Relaxed surfaces of Zr2Hf3Ni2 (C2/c)

Miller indices refer to the conventional cell with roughly a = 14.6 Å, b = 5.8 Å, c = 6.4 Å, beta = 97.8°. A slab's termination, or an adsorbate's site, needn't be the most stable one. Unless it was free, the lattice is the bulk crystal's, which may come from another functional.

A (20-1) slab with Hf3Zr2 beyond the crystal's formula (15 Hf, 8 Ni and 10 Zr atoms), relaxed in r2SCAN:
33
Lattice="5.7771 0 0 2.8885 9.3251 0 0 0 26.3298" pbc="T T F"
Hf 3.388 2.687 8.15
Hf 2.25 6.724 8.149
Zr 0.484 0.974 8.211
Zr 6.021 4.354 8.318
Ni 3.835 0.276 8.644
Hf 5.205 7.501 8.773
Ni 1.923 3.394 9.966
Hf 3.683 5.217 10.236
Hf 2.368 0.94 10.632
Zr 8.158 8.497 10.568
Zr 5.209 2.556 10.689
Hf 6.573 5.798 10.994
Ni 4.9 7.793 11.238
Hf 2.319 3.539 12.64
Ni 3.848 1.539 12.704
Zr 3.47 6.672 13.066
Hf 6.379 8.407 13.165
Zr 0.581 0.817 13.264
Ni 6.736 5.951 13.626
Hf 5.208 3.95 13.69
Ni 4.9 9.022 15.092
Hf 3.684 1.692 15.336
Zr 2.32 4.933 15.641
Hf 5.256 6.55 15.698
Zr 8.158 8.317 15.762
Hf 0.794 2.272 16.094
Ni 4.812 4.095 16.364
Hf 5.205 9.314 17.556
Ni 6.723 7.214 17.685
Zr 3.133 3.135 18.012
Zr 3.373 6.516 18.119
Hf 5.138 0.765 18.181
Hf 6.276 4.802 18.18

A (20-1) slab with HfZr2 beyond the crystal's formula (34 Hf, 22 Ni and 24 Zr atoms), relaxed in r2SCAN:
80
Lattice="9.7623 0 0 -3.4188 11.0368 0 0 0 28.8674" pbc="T T F"
Hf 1.631 10.179 8.119
Zr 2.54 1.318 8.236
Hf 3.292 4.578 8.175
Zr 0.982 6.857 8.193
Hf 5.897 10.177 8.179
Zr 4.15 7.57 8.308
Zr 5.867 2.312 8.429
Ni 0.901 4.312 8.583
Ni 7.705 4.552 8.635
Ni -0.831 9.822 8.608
Hf -2.332 7.679 8.705
Hf -0.705 2.327 8.804
Ni 2.756 8.943 9.901
Ni 4.322 3.387 10.071
Hf 5.775 5.464 10.099
Hf 7.4 0.111 10.194
Zr -0.572 5.299 10.534
Hf 1.851 3.092 10.605
Hf 0.266 8.593 10.575
Zr -2.264 10.774 10.613
Zr 4.388 0.77 10.662
Zr 2.724 6.294 10.712
Hf 5.399 8.455 10.953
Ni -0.306 1.93 11.224
Hf 7.038 2.894 11.207
Ni -1.952 7.432 11.177
Hf 2.723 9.344 12.538
Hf 4.392 3.878 12.633
Ni 0.317 10.19 12.627
Ni 1.997 4.678 12.665
Zr 8.803 0.276 13.141
Zr 7.042 5.823 13.062
Hf -0.168 3.505 13.174
Hf -1.815 8.982 13.182
Zr 2.391 1.319 13.253
Zr 0.659 6.843 13.278
Ni 5.448 8.758 13.595
Hf 5.649 1.168 13.689
Ni 7.128 3.269 13.739
Hf 3.895 6.752 13.747
Ni 0.925 2.249 15.129
Hf 0.739 9.803 15.121
Hf 2.404 4.35 15.179
Ni -0.814 7.797 15.272
Zr 5.662 4.2 15.614
Zr 3.975 9.713 15.589
Hf 8.221 2.014 15.694
Zr -0.75 5.242 15.727
Hf 6.449 7.573 15.685
Zr -2.408 10.732 15.806
Ni 6.056 0.84 16.203
Hf 3.661 1.641 16.234
Ni 4.317 6.366 16.241
Hf 1.911 7.212 16.329
Ni 8.359 3.589 17.643
Hf 1.015 2.625 17.66
Ni 6.586 9.123 17.69
Hf -0.765 8.1 17.914
Zr 3.664 4.748 18.206
Zr 1.911 10.261 18.155
Zr 8.625 0.22 18.333
Hf 6.202 2.427 18.262
Zr 6.898 5.781 18.255
Hf 4.368 7.963 18.293
Hf 0.653 5.407 18.674
Hf 2.278 0.055 18.769
Ni 3.731 2.131 18.797
Ni 1.878 7.613 18.967
Hf 8.758 3.191 20.063
Ni 0.348 0.967 20.232
Hf 6.966 8.876 20.163
Ni 7.152 1.206 20.284
Ni 5.465 6.733 20.259
Zr 2.186 3.206 20.439
Zr 5.513 4.2 20.631
Zr 0.484 8.986 20.559
Hf 4.761 0.941 20.692
Hf -1.263 6.378 20.689
Hf 3.003 6.376 20.748
Zr 3.652 9.699 20.674

A (20-1) slab with Hf3Zr2 beyond the crystal's formula (36 Hf, 22 Ni and 24 Zr atoms), relaxed in r2SCAN:
82
Lattice="9.7623 0 0 -3.4188 11.0368 0 0 0 28.8674" pbc="T T F"
Ni 5.712 5.477 7.528
Hf 8.073 4.743 7.748
Hf 3.303 4.552 8.145
Hf 1.598 10.131 8.114
Zr 2.504 1.295 8.238
Hf 5.887 10.158 8.156
Zr 0.847 6.831 8.26
Zr 4.15 7.543 8.254
Zr 5.927 2.264 8.364
Ni 0.828 4.251 8.531
Ni -0.849 9.814 8.639
Hf -2.339 7.631 8.65
Hf 9.08 2.166 8.842
Ni 2.737 8.897 9.895
Hf 5.842 5.439 10.017
Ni 4.355 3.353 10.052
Hf 7.4 0.045 10.198
Zr 4.386 0.767 10.628
Hf 1.865 3.105 10.619
Zr -0.622 5.275 10.579
Hf 0.267 8.612 10.606
Zr -2.304 10.781 10.618
Zr 2.721 6.281 10.715
Hf 5.39 8.405 10.945
Hf 7.039 2.832 11.202
Ni -1.948 7.446 11.184
Ni -0.285 1.924 11.28
Hf 4.395 3.885 12.607
Hf 2.721 9.328 12.551
Ni 0.321 10.216 12.633
Ni 2.005 4.685 12.673
Zr 8.792 0.267 13.143
Zr 7.057 5.829 13.056
Hf -0.158 3.518 13.19
Hf -1.808 8.997 13.189
Zr 2.365 1.329 13.264
Zr 0.651 6.85 13.272
Ni 5.452 8.753 13.586
Hf 5.632 1.174 13.686
Ni 7.131 3.272 13.717
Hf 3.903 6.744 13.741
Hf 0.732 9.811 15.126
Ni 0.922 2.247 15.151
Hf 2.42 4.345 15.181
Ni -0.818 7.802 15.282
Zr 5.687 4.189 15.603
Zr 3.983 9.705 15.595
Hf 8.211 2 15.677
Zr -0.739 5.251 15.725
Hf 6.442 7.558 15.678
Zr -2.423 10.726 15.812
Ni 6.048 0.834 16.194
Ni 4.313 6.339 16.234
Hf 3.658 1.633 16.26
Hf 1.913 7.227 16.316
Ni 8.338 3.594 17.587
Hf 1.014 2.686 17.666
Ni 6.582 9.11 17.683
Hf -0.756 8.15 17.922
Hf 6.188 2.413 18.249
Zr 3.667 4.751 18.24
Zr 6.938 5.774 18.249
Zr 1.913 10.274 18.153
Zr 8.675 0.243 18.288
Hf 4.367 7.943 18.261
Hf 0.653 5.474 18.669
Ni 3.698 2.165 18.815
Hf 2.211 0.079 18.851
Ni 1.897 7.658 18.973
Hf -1.027 3.353 20.025
Ni 5.483 6.741 20.228
Hf 6.973 8.925 20.217
Ni 7.225 1.267 20.336
Zr 2.126 3.254 20.503
Zr 5.549 4.224 20.63
Zr 0.484 9.012 20.613
Zr 3.788 9.725 20.607
Hf 4.75 0.967 20.723
Hf -1.253 6.397 20.711
Hf 3.036 6.424 20.753
Hf -0.02 0.775 21.119
Ni 2.341 0.041 21.339

A (20-1) slab (15 Hf, 10 Ni and 10 Zr atoms), relaxed in r2SCAN:
35
Lattice="5.7771 0 0 2.8885 9.3251 0 0 0 26.3298" pbc="T T F"
Ni 7.76 7.194 7.52
Hf 3.562 9.152 7.735
Hf 2.315 4.568 8.114
Zr 5.198 2.853 8.29
Zr 5.333 6.351 8.313
Ni 1.869 2.105 8.539
Hf 3.505 0.035 8.711
Ni 3.829 5.169 10.026
Hf 2.311 7.215 9.965
Zr 0.547 0.968 10.577
Hf 3.285 2.751 10.606
Zr 6.323 4.497 10.689
Ni 3.875 0.348 11.2
Hf 5.26 7.571 11.183
Hf 3.351 5.395 12.56
Ni 1.826 3.343 12.664
Zr 8.044 8.499 13.098
Hf 2.364 0.918 13.165
Zr 5.156 2.662 13.232
Ni 4.714 7.818 13.665
Hf 6.24 5.766 13.77
Ni 3.875 1.488 15.13
Hf 2.371 3.589 15.147
Zr 3.435 6.664 15.641
Hf 6.174 8.41 15.723
Zr 0.547 0.867 15.753
Ni 6.717 5.992 16.304
Hf 5.2 3.945 16.365
Hf 3.505 1.801 17.619
Ni 4.757 9.056 17.791
Zr 2.445 4.81 18.017
Zr 8.087 8.307 18.04
Hf 5.204 6.593 18.216
Hf 0.673 2.009 18.595
Ni 4.871 3.967 18.81

A (20-1) slab with HfNi2Zr4 beyond the crystal's formula (34 Hf, 24 Ni and 26 Zr atoms), relaxed in r2SCAN:
84
Lattice="9.7623 0 0 -3.4188 11.0368 0 0 0 28.8674" pbc="T T F"
Ni 4.506 3.487 7.525
Ni 2.839 8.996 7.527
Zr 5.911 5.579 7.679
Hf 7.636 0.067 7.753
Hf 1.917 3.025 8.111
Hf 0.226 8.536 8.11
Zr 4.439 0.94 8.313
Zr -0.548 5.279 8.285
Zr 2.735 6.433 8.314
Zr -2.281 10.798 8.291
Ni -0.304 1.874 8.535
Ni -1.99 7.398 8.539
Hf 7 2.832 8.712
Hf 5.301 8.337 8.715
Hf 4.448 3.805 9.978
Ni 2.047 4.647 10.022
Hf 2.749 9.324 9.975
Ni 0.346 10.167 10.012
Zr 8.759 0.291 10.596
Hf -0.107 3.422 10.602
Zr 7.06 5.805 10.565
Hf -1.809 8.942 10.598
Zr 2.38 1.318 10.688
Zr 0.673 6.837 10.689
Hf 5.635 1.21 11.185
Ni 7.189 3.283 11.203
Hf 3.931 6.723 11.191
Ni 5.481 8.8 11.197
Hf 2.4 4.272 12.557
Hf 0.688 9.79 12.552
Ni 0.88 2.217 12.655
Ni -0.83 7.737 12.654
Zr 5.664 4.168 13.09
Zr 3.955 9.681 13.099
Hf 8.174 2.033 13.18
Zr -0.758 5.204 13.228
Hf 6.461 7.549 13.171
Zr -2.47 10.72 13.226
Ni 6.026 0.776 13.682
Hf 3.585 1.596 13.742
Ni 4.315 6.296 13.691
Hf 1.875 7.115 13.743
Hf 0.961 2.837 15.125
Hf -0.748 8.354 15.125
Ni 8.283 3.657 15.185
Ni 6.575 9.172 15.177
Zr 3.597 4.749 15.641
Zr 1.885 10.265 15.639
Hf 6.134 2.399 15.687
Hf 4.428 7.92 15.697
Zr 8.644 0.264 15.778
Zr 6.935 5.788 15.769
Ni 3.666 2.216 16.213
Ni 1.958 7.732 16.214
Hf 2.146 0.16 16.311
Hf 0.439 5.679 16.316
Ni 7.119 1.149 17.665
Hf 8.674 3.222 17.683
Ni 5.408 6.669 17.671
Hf 6.959 8.745 17.677
Zr 2.166 3.114 18.18
Zr 0.454 8.632 18.178
Hf 4.653 1.01 18.265
Zr 5.549 4.141 18.272
Hf 2.936 6.527 18.269
Zr 3.83 9.664 18.302
Ni -0.92 10.822 18.846
Hf 0.098 0.627 18.889
Ni 0.781 5.301 18.855
Hf -1.622 6.145 18.893
Hf 7.308 1.6 20.156
Hf 5.589 7.132 20.153
Ni 4.85 2.559 20.332
Ni 3.118 8.071 20.328
Zr 0.107 3.493 20.555
Zr 3.408 4.671 20.576
Zr -1.608 9.036 20.553
Zr 1.675 10.19 20.582
Hf 2.629 1.407 20.757
Hf 0.901 6.933 20.758
Hf 6.673 4.365 21.115
Zr 4.978 9.89 21.189
Ni 0.04 0.946 21.343
Ni -1.712 6.473 21.34

A (20-1) slab with Hf3Zr2 beyond the crystal's formula (30 Hf, 18 Ni and 20 Zr atoms), relaxed in r2SCAN:
68
Lattice="5.7771 0 0 0 18.6503 0 0 0 26.3298" pbc="T T F"
Ni 3.784 5.339 7.538
Hf 2.191 7.279 7.754
Hf 0.546 12.023 8.098
Hf 5.166 16.117 8.107
Hf 3.431 2.71 8.167
Zr 3.43 10.331 8.233
Zr 0.524 0.999 8.258
Zr 0.415 4.469 8.325
Zr 3.174 13.729 8.315
Ni 3.902 0.259 8.632
Ni 0.978 9.597 8.563
Hf 5.137 7.499 8.709
Hf 2.341 16.842 8.772
Ni 4.863 12.729 9.923
Hf 3.445 5.352 9.994
Ni 1.907 3.317 10.07
Hf 0.81 14.582 10.195
Hf 2.443 0.894 10.634
Zr 2.303 8.463 10.565
Hf 5.294 10.277 10.597
Zr 5.309 17.816 10.587
Zr 5.204 2.62 10.718
Zr 2.347 11.927 10.667
Hf 3.701 15.123 10.992
Hf 0.504 5.729 11.186
Ni 4.759 7.838 11.184
Ni 2.038 17.105 11.255
Hf 2.382 3.575 12.615
Ni 0.996 10.812 12.647
Hf 5.255 12.844 12.573
Ni 3.906 1.552 12.716
Zr 3.453 6.666 13.079
Zr 0.628 15.977 13.085
Zr 0.628 0.837 13.244
Hf 0.463 8.407 13.165
Hf 3.531 17.732 13.165
Zr 3.453 10.149 13.25
Ni 3.906 15.262 13.614
Ni 0.996 6.003 13.683
Hf 2.382 13.239 13.715
Hf 5.255 3.971 13.757
Ni 4.759 8.977 15.145
Hf 0.504 11.086 15.143
Ni 2.038 18.36 15.074
Hf 3.701 1.691 15.338
Zr 5.204 14.195 15.612
Zr 2.347 4.888 15.663
Hf 5.294 6.538 15.733
Hf 2.443 15.92 15.696
Zr 5.309 17.649 15.743
Zr 2.303 8.351 15.765
Hf 0.81 2.232 16.135
Hf 3.445 11.463 16.336
Ni 1.907 13.498 16.26
Ni 4.863 4.086 16.407
Hf 5.137 9.315 17.621
Hf 2.341 18.623 17.557
Ni 3.902 16.556 17.698
Ni 0.978 7.218 17.767
Zr 3.174 3.086 18.015
Zr 0.415 12.346 18.005
Zr 3.43 6.484 18.097
Zr 0.524 15.816 18.072
Hf 5.166 0.698 18.222
Hf 0.546 4.791 18.231
Hf 3.431 14.104 18.163
Hf 2.191 9.536 18.575
Ni 3.784 11.476 18.792

A (20-1) slab with HfNi2Zr4 beyond the crystal's formula (13 Hf, 10 Ni and 12 Zr atoms), relaxed in r2SCAN:
35
Lattice="5.7771 0 0 2.8885 9.3251 0 0 0 26.3298" pbc="T T F"
Ni 7.751 7.175 7.528
Zr 3.57 9.136 7.687
Hf 2.307 4.564 8.114
Zr 5.192 2.868 8.287
Zr 5.34 6.348 8.315
Ni 1.87 2.114 8.541
Hf 3.507 0.037 8.709
Ni 3.826 5.168 10.025
Hf 2.305 7.208 9.976
Zr 0.544 0.972 10.567
Hf 3.287 2.748 10.605
Zr 6.32 4.497 10.694
Ni 3.875 0.345 11.199
Hf 5.253 7.575 11.18
Hf 3.359 5.395 12.564
Ni 1.833 3.342 12.662
Zr 8.05 8.498 13.099
Hf 2.365 0.918 13.165
Zr 5.161 2.663 13.231
Ni 4.722 7.819 13.668
Hf 6.248 5.766 13.765
Ni 3.875 1.49 15.131
Hf 2.365 3.586 15.15
Zr 3.432 6.663 15.636
Hf 6.175 8.413 15.725
Zr 0.544 0.863 15.763
Ni 6.715 5.993 16.305
Hf 5.194 3.953 16.354
Hf 3.507 1.799 17.621
Ni 4.759 9.047 17.789
Zr 2.452 4.813 18.015
Zr 8.08 8.293 18.043
Hf 5.195 6.597 18.216
Zr 0.681 2.025 18.643
Ni 4.863 3.986 18.802

A (20-1) slab with Ni4Zr10 beyond the crystal's formula (30 Hf, 24 Ni and 30 Zr atoms), relaxed in r2SCAN:
84
Lattice="9.7623 0 0 -3.4188 11.0368 0 0 0 28.8674" pbc="T T F"
Ni 4.564 3.453 7.528
Ni 2.817 8.987 7.53
Zr 7.633 0.058 7.692
Zr 5.918 5.585 7.687
Zr 1.91 2.991 8.052
Hf 0.22 8.525 8.115
Zr 4.445 0.91 8.319
Zr -0.556 5.283 8.294
Zr 2.735 6.456 8.325
Zr -2.266 10.763 8.292
Ni -0.294 1.86 8.542
Ni -1.997 7.394 8.542
Hf 7.009 2.825 8.707
Hf 5.297 8.339 8.717
Hf 4.449 3.797 9.975
Ni 2.048 4.628 9.993
Hf 2.741 9.315 9.983
Ni 0.34 10.16 10.022
Zr 8.765 0.283 10.58
Hf -0.104 3.417 10.597
Zr 7.056 5.8 10.58
Hf -1.808 8.925 10.608
Zr 2.381 1.314 10.684
Zr 0.681 6.824 10.698
Hf 5.639 1.204 11.189
Ni 7.188 3.276 11.197
Hf 3.932 6.72 11.193
Ni 5.483 8.798 11.202
Hf 2.396 4.275 12.537
Hf 0.69 9.79 12.558
Ni 0.883 2.217 12.652
Ni -0.827 7.732 12.66
Zr 5.658 4.162 13.091
Zr 3.957 9.686 13.097
Hf 8.175 2.03 13.176
Zr -0.758 5.198 13.226
Hf 6.463 7.547 13.177
Zr -2.468 10.72 13.227
Ni 6.024 0.78 13.686
Hf 3.582 1.595 13.742
Ni 4.317 6.295 13.689
Hf 1.877 7.11 13.74
Hf 0.964 2.837 15.126
Hf -0.75 8.359 15.128
Ni 8.285 3.653 15.181
Ni 6.572 9.174 15.178
Zr 3.595 4.749 15.64
Zr 1.885 10.271 15.642
Hf 6.133 2.403 15.692
Hf 4.426 7.922 15.691
Zr 8.65 0.27 15.776
Zr 6.933 5.783 15.771
Ni 3.663 2.215 16.215
Ni 1.954 7.737 16.207
Hf 2.15 0.157 16.33
Hf 0.437 5.679 16.309
Ni 7.12 1.156 17.671
Hf 8.67 3.229 17.678
Ni 5.406 6.671 17.665
Hf 6.958 8.749 17.675
Zr 2.165 3.119 18.183
Zr 0.446 8.645 18.169
Hf 4.65 1.016 18.27
Zr 5.544 4.149 18.288
Hf 2.936 6.544 18.26
Zr 3.834 9.669 18.287
Ni 0.788 5.309 18.846
Hf 0.097 0.635 18.892
Hf -1.614 6.154 18.884
Ni -0.921 10.841 18.874
Hf 7.299 1.607 20.16
Hf 5.593 7.13 20.151
Ni 4.84 2.572 20.325
Ni 3.125 8.075 20.325
Zr 0.101 3.522 20.548
Zr -1.608 9.013 20.542
Zr 3.393 4.706 20.576
Zr 1.683 10.186 20.573
Zr 2.636 1.442 20.816
Hf 0.907 6.944 20.753
Zr 6.675 4.374 21.176
Zr 4.971 9.884 21.18
Ni -0.018 0.98 21.339
Ni -1.69 6.482 21.337

A (20-1) slab with Hf2Ni4Zr8 beyond the crystal's formula (11 Hf, 10 Ni and 14 Zr atoms), relaxed in r2SCAN:
35
Lattice="5.7771 0 0 2.8885 9.3251 0 0 0 26.3298" pbc="T T F"
Ni 7.732 7.216 7.525
Zr 3.575 9.155 7.682
Zr 2.299 4.548 8.06
Zr 5.18 2.846 8.302
Zr 5.346 6.362 8.325
Ni 1.87 2.106 8.541
Hf 3.514 0.037 8.711
Ni 3.82 5.161 10.009
Hf 2.313 7.207 9.973
Zr 0.551 0.966 10.577
Hf 3.278 2.749 10.611
Zr 6.316 4.503 10.694
Ni 3.882 0.35 11.199
Hf 5.264 7.575 11.186
Hf 3.364 5.396 12.555
Ni 1.833 3.343 12.66
Zr 8.051 8.495 13.1
Hf 2.371 0.918 13.165
Zr 5.163 2.665 13.229
Ni 4.722 7.818 13.67
Hf 6.253 5.765 13.775
Ni 3.882 1.486 15.13
Hf 2.376 3.586 15.144
Zr 3.428 6.657 15.636
Hf 6.166 8.411 15.718
Zr 0.551 0.87 15.753
Ni 6.709 6 16.32
Hf 5.201 3.954 16.357
Hf 3.514 1.798 17.619
Ni 4.758 9.055 17.789
Zr 2.457 4.798 18.005
Zr 8.068 8.314 18.028
Zr 5.187 6.613 18.27
Zr 0.686 2.006 18.648
Ni 4.843 3.945 18.805

A (20-1) slab with Hf5Ni2 beyond the crystal's formula (17 Hf, 10 Ni and 8 Zr atoms), relaxed in r2SCAN:
35
Lattice="5.7771 0 0 2.8885 9.3251 0 0 0 26.3298" pbc="T T F"
Ni 7.723 7.195 7.519
Hf 3.567 9.136 7.734
Hf 2.323 4.581 8.112
Zr 5.204 2.873 8.279
Hf 5.34 6.352 8.353
Ni 1.864 2.108 8.537
Hf 3.496 0.023 8.711
Ni 3.835 5.168 10.03
Hf 2.314 7.216 9.96
Zr 0.549 0.969 10.569
Hf 3.287 2.747 10.597
Zr 6.326 4.496 10.683
Ni 3.879 0.348 11.2
Hf 5.265 7.571 11.194
Hf 3.345 5.398 12.56
Ni 1.827 3.341 12.657
Zr 8.048 8.5 13.101
Hf 2.367 0.918 13.165
Zr 5.159 2.661 13.229
Ni 4.715 7.82 13.673
Hf 6.234 5.763 13.77
Ni 3.879 1.487 15.129
Hf 2.377 3.59 15.136
Zr 3.438 6.665 15.646
Hf 6.175 8.414 15.732
Zr 0.549 0.867 15.761
Ni 6.723 5.992 16.3
Hf 5.203 3.945 16.37
Hf 3.496 1.813 17.619
Ni 4.752 9.053 17.793
Hf 2.452 4.809 17.976
Zr 8.093 8.288 18.051
Hf 5.212 6.58 18.218
Hf 0.678 2.025 18.596
Ni 4.835 3.966 18.811

A (20-1) slab with Ni2Zr8 beyond the crystal's formula (9 Hf, 8 Ni and 14 Zr atoms), relaxed in r2SCAN:
31
Lattice="5.7771 0 0 2.8885 9.3251 0 0 0 25.2563" pbc="T T F"
Zr 6.397 8.505 7.581
Zr 3.389 6.887 7.722
Zr 0.331 0.716 7.908
Ni 6.78 6.132 8.088
Zr 5.586 3.941 8.231
Hf 3.504 1.754 9.458
Ni 4.852 9.071 9.478
Zr 2.264 4.924 10.067
Hf 5.239 6.595 10.055
Zr 8.048 8.357 10.218
Ni 4.712 4.144 10.519
Hf 6.337 2.1 10.665
Hf 5.26 9.208 12.008
Ni 6.737 7.122 12.099
Zr 3.423 2.939 12.496
Hf 6.114 4.736 12.628
Zr 3.423 6.534 12.76
Hf 5.26 0.264 13.248
Ni 0.96 2.35 13.158
Hf 6.337 7.373 14.591
Ni 4.712 5.328 14.737
Zr 2.271 1.115 15.038
Hf 5.239 2.877 15.201
Zr 2.264 4.549 15.19
Ni 4.852 0.401 15.778
Hf 3.504 7.718 15.798
Zr 5.586 5.531 17.026
Ni 6.78 3.34 17.168
Zr 6.108 8.756 17.348
Zr 3.389 2.585 17.534
Zr 0.62 0.967 17.675

A (20-1) slab with Hf9Zr6 beyond the crystal's formula (30 Hf, 14 Ni and 20 Zr atoms), relaxed in r2SCAN:
64
Lattice="5.7771 0 0 0 18.6503 0 0 0 26.3298" pbc="T T F"
Hf 2.159 6.759 8.164
Zr 3.337 10.319 8.212
Hf 0.525 12.036 8.157
Hf 5.3 16.033 8.236
Zr 0.596 0.958 8.281
Zr 0.11 4.269 8.329
Zr 3.105 13.745 8.302
Hf 3.597 1.851 8.372
Ni 0.916 9.605 8.661
Hf 5.134 7.495 8.773
Hf 2.539 17.107 8.785
Ni 1.992 3.308 9.7
Ni 4.801 12.791 9.899
Hf 3.611 5.181 10.216
Hf 0.891 14.532 10.281
Zr 5.2 17.985 10.527
Zr 2.327 8.51 10.583
Hf 5.208 10.309 10.633
Zr 2.322 11.885 10.694
Hf 2.297 0.974 10.811
Zr 5.254 2.601 10.831
Hf 0.747 5.777 10.95
Hf 3.792 15.241 10.89
Ni 4.838 7.8 11.221
Ni 2.023 17.139 11.209
Hf 2.256 3.582 12.606
Hf 5.182 12.867 12.598
Ni 0.911 10.847 12.714
Ni 3.794 1.592 12.825
Zr 3.415 6.644 13.04
Zr 0.522 16.019 13.005
Hf 0.522 8.407 13.165
Hf 3.492 17.732 13.165
Zr 0.522 0.795 13.325
Zr 3.415 10.171 13.29
Ni 3.794 15.223 13.505
Ni 0.911 5.967 13.616
Hf 5.182 3.948 13.732
Hf 2.256 13.233 13.724
Ni 4.838 9.015 15.109
Ni 2.023 18.326 15.12
Hf 3.792 1.573 15.44
Hf 0.747 11.038 15.38
Zr 5.254 14.213 15.499
Hf 2.297 15.841 15.519
Zr 2.322 4.929 15.636
Hf 5.208 6.506 15.697
Zr 2.327 8.305 15.747
Zr 5.2 17.48 15.803
Hf 0.891 2.283 16.049
Hf 3.611 11.634 16.114
Ni 4.801 4.024 16.431
Ni 1.992 13.506 16.63
Hf 2.539 18.358 17.545
Hf 5.134 9.32 17.557
Ni 0.916 7.21 17.668
Zr 3.105 3.07 18.028
Zr 0.11 12.546 18.001
Hf 3.597 14.964 17.958
Zr 0.596 15.857 18.048
Hf 5.3 0.781 18.093
Zr 3.337 6.496 18.117
Hf 0.525 4.778 18.172
Hf 2.159 10.055 18.166

A (20-1) slab with Hf15Ni6 beyond the crystal's formula (42 Hf, 24 Ni and 18 Zr atoms), relaxed in r2SCAN:
84
Lattice="9.7623 0 0 -3.4188 11.0368 0 0 0 28.8674" pbc="T T F"
Ni 4.538 3.478 7.525
Ni 2.836 8.971 7.523
Hf 7.615 0.064 7.739
Hf 5.939 5.58 7.742
Hf 1.922 3.059 8.11
Hf 0.225 8.53 8.104
Hf -0.538 5.311 8.311
Zr -2.268 10.82 8.28
Hf 4.443 0.955 8.355
Hf 2.726 6.442 8.351
Ni -0.296 1.887 8.534
Ni -2.001 7.382 8.532
Hf 7.01 2.824 8.714
Hf 5.288 8.332 8.707
Hf 4.459 3.818 9.97
Ni 2.048 4.661 10.03
Hf 2.743 9.333 9.964
Ni 0.343 10.176 10.006
Zr 8.762 0.295 10.574
Hf -0.109 3.429 10.598
Zr 7.064 5.815 10.581
Hf -1.813 8.953 10.589
Zr 2.381 1.329 10.679
Zr 0.669 6.844 10.688
Hf 5.633 1.22 11.196
Ni 7.188 3.288 11.203
Hf 3.926 6.739 11.198
Ni 5.482 8.81 11.192
Ni 0.877 2.222 12.648
Hf 2.404 4.268 12.562
Ni -0.836 7.743 12.646
Hf 0.689 9.789 12.551
Zr 5.666 4.171 13.096
Zr 3.956 9.683 13.091
Hf 8.171 2.034 13.174
Zr -0.757 5.21 13.232
Hf 6.46 7.556 13.171
Zr -2.465 10.728 13.225
Ni 6.026 0.774 13.688
Hf 3.583 1.597 13.748
Ni 4.314 6.295 13.691
Hf 1.873 7.118 13.75
Hf 0.963 2.835 15.119
Hf -0.746 8.351 15.117
Ni 8.283 3.658 15.18
Ni 6.575 9.174 15.176
Zr 3.592 4.741 15.643
Zr 1.884 10.259 15.635
Hf 6.137 2.398 15.693
Hf 4.43 7.913 15.696
Zr 8.642 0.261 15.771
Zr 6.934 5.786 15.776
Ni 3.669 2.21 16.22
Ni 1.964 7.726 16.222
Hf 2.142 0.164 16.306
Hf 0.438 5.68 16.316
Ni 7.121 1.144 17.665
Hf 8.676 3.213 17.672
Ni 5.408 6.659 17.675
Hf 6.964 8.73 17.669
Zr 2.165 3.103 18.188
Zr 0.459 8.624 18.18
Hf 4.655 1.003 18.27
Zr 5.546 4.137 18.294
Hf 2.94 6.516 18.278
Zr 3.826 9.654 18.286
Ni -0.921 10.808 18.838
Hf 0.087 0.614 18.898
Ni 0.784 5.293 18.862
Hf -1.616 6.136 18.903
Hf 7.299 1.608 20.154
Hf 5.602 7.137 20.16
Ni 4.842 2.545 20.334
Ni 3.128 8.087 20.335
Hf 0.103 3.477 20.512
Hf -1.599 9.027 20.516
Zr 3.395 4.649 20.588
Hf 1.665 10.158 20.557
Hf 2.624 1.373 20.757
Hf 0.902 6.939 20.763
Hf 6.694 4.368 21.128
Hf 4.951 9.889 21.126
Ni 0.008 0.954 21.342
Ni -1.709 6.498 21.344
